Relaxed surfaces of ScPtBe (Cmcm)

Miller indices refer to the conventional cell with roughly a = 3.9 Å, b = 9.7 Å, c = 5.0 Å. A slab's termination, or an adsorbate's site, needn't be the most stable one. Unless it was free, the lattice is the bulk crystal's, which may come from another functional.

A (130) slab (10 Be, 10 Pt and 10 Sc atoms), relaxed in r2SCAN:
30
Lattice="5.0375 0 0 0 7.4902 0 0 0 25.9816" pbc="T T F"
Sc 1.259 0.267 7.739
Pt 1.259 4.868 7.699
Be 2.547 2.916 8.187
Be 5.009 2.916 8.187
Sc 3.778 5.7 8.419
Pt 3.778 0.979 8.66
Pt 1.259 1.909 9.944
Sc 1.259 4.705 10.222
Be 2.522 7.453 10.468
Be 5.034 7.453 10.468
Sc 3.778 2.759 10.895
Pt 3.778 5.522 11.151
Pt 1.259 6.519 12.371
Sc 1.259 1.755 12.666
Be 0 4.526 12.991
Be 2.519 4.526 12.991
Sc 3.778 7.297 13.315
Pt 3.778 2.533 13.611
Pt 1.259 3.53 14.83
Sc 1.259 6.293 15.086
Be 0.003 1.599 15.513
Be 2.515 1.599 15.513
Sc 3.778 4.348 15.76
Pt 3.778 7.143 16.038
Pt 1.259 0.583 17.322
Sc 1.259 3.352 17.562
Be 0.029 6.136 17.795
Be 2.49 6.136 17.795
Sc 3.778 1.294 18.242
Pt 3.778 4.184 18.282

A (021) slab (20 Be, 20 Pt and 20 Sc atoms), relaxed in r2SCAN:
60
Lattice="3.8472 0 0 0 13.8818 0 0 0 32.2275" pbc="T T F"
Be 0 13.814 7.887
Sc 0 4.626 8.194
Sc 1.924 11.544 8.16
Pt 1.924 0.474 8.873
Pt 0 7.36 9.035
Be 0 1.9 9.162
Be 1.924 8.785 9.199
Pt 1.924 3.315 9.459
Pt 0 10.215 9.476
Sc 1.924 6.006 10.318
Sc 0 12.915 10.349
Be 0 3.676 10.921
Be 1.924 10.639 10.902
Sc 1.924 1.379 11.527
Sc 0 8.299 11.533
Pt 1.924 4.056 12.332
Pt 0 10.979 12.351
Be 0 5.489 12.662
Be 1.924 12.434 12.651
Pt 0 0.005 12.947
Pt 1.924 6.937 12.955
Sc 0 2.693 13.771
Sc 1.924 9.627 13.772
Be 1.924 0.373 14.379
Be 0 7.306 14.386
Sc 1.924 4.996 14.993
Sc 0 11.939 14.992
Pt 0 0.755 15.805
Pt 1.924 7.695 15.809
Be 1.924 2.199 16.114
Be 0 9.14 16.114
Pt 0 3.644 16.423
Pt 1.924 10.585 16.419
Sc 0 6.341 17.236
Sc 1.924 13.284 17.234
Be 1.924 4.025 17.849
Be 0 10.974 17.841
Sc 0 1.705 18.456
Sc 1.924 8.653 18.456
Pt 0 4.393 19.28
Pt 1.924 11.343 19.272
Be 1.924 5.846 19.577
Be 0 12.791 19.565
Pt 1.924 0.343 19.896
Pt 0 7.301 19.876
Sc 1.924 3.02 20.7
Sc 0 9.981 20.695
Be 0 0.722 21.306
Be 1.924 7.641 21.325
Sc 0 5.365 21.879
Sc 1.924 12.275 21.909
Pt 1.924 1.084 22.768
Pt 0 8.065 22.751
Be 1.924 9.496 23.028
Be 0 2.499 23.066
Pt 0 10.92 23.192
Pt 1.924 3.924 23.354
Sc 0 13.654 24.034
Sc 1.924 6.736 24.067
Be 0 4.466 24.34

A (001) slab (12 Be, 12 Pt and 12 Sc atoms), relaxed in r2SCAN:
36
Lattice="3.8472 0 0 0 9.5499 0 0 0 30.0124" pbc="T T F"
Be 0 0.301 7.762
Sc 1.924 7.579 8.622
Pt 1.924 0.818 8.719
Sc 0 2.873 8.669
Pt 0 5.681 8.886
Be 1.924 4.827 9.949
Be 0 9.539 10.026
Sc 1.924 2.062 11.229
Pt 0 3.977 11.241
Sc 0 6.822 11.243
Pt 1.924 8.78 11.192
Be 1.924 4.764 12.497
Be 0 9.543 12.497
Pt 1.924 0.774 13.735
Sc 1.924 7.521 13.749
Sc 0 2.735 13.756
Pt 0 5.548 13.753
Be 1.924 4.783 14.99
Be 0 9.541 15.022
Sc 1.924 2.04 16.256
Pt 0 4.001 16.277
Sc 0 6.804 16.263
Pt 1.924 8.776 16.26
Be 0 0.011 17.516
Be 1.924 4.782 17.516
Pt 1.924 0.798 18.772
Sc 0 2.713 18.783
Pt 0 5.545 18.82
Sc 1.924 7.503 18.77
Be 1.924 4.786 19.987
Be 0 9.498 20.063
Pt 1.924 8.644 21.126
Sc 1.924 1.902 21.344
Pt 0 3.957 21.294
Sc 0 6.746 21.39
Be 1.924 4.474 22.25

A (011) slab (10 Be, 10 Pt and 10 Sc atoms), relaxed in r2SCAN:
30
Lattice="3.8472 0 0 0 10.7971 0 0 0 25.3236" pbc="T T F"
Pt 0 1.838 7.736
Sc 1.924 6.008 8.113
Sc 1.924 0.057 8.326
Be 1.924 3.087 8.288
Be 0 8.396 8.529
Pt 0 4.396 8.966
Pt 1.924 8.362 9.566
Sc 0 1.853 10.283
Be 1.924 4.284 10.46
Be 0 9.646 10.508
Sc 0 6.596 10.648
Pt 1.924 0.107 11.137
Pt 0 4.109 11.922
Sc 1.924 8.443 12.501
Be 0 0 12.662
Be 1.924 5.399 12.662
Sc 1.924 2.354 12.823
Pt 0 6.688 13.401
Pt 1.924 10.69 14.186
Sc 0 4.201 14.676
Be 0 1.151 14.816
Be 1.924 6.513 14.864
Sc 0 8.944 15.04
Pt 1.924 2.435 15.757
Pt 0 6.401 16.358
Be 0 2.401 16.794
Be 1.924 7.71 17.036
Sc 1.924 10.74 16.998
Sc 1.924 4.789 17.211
Pt 0 8.959 17.588
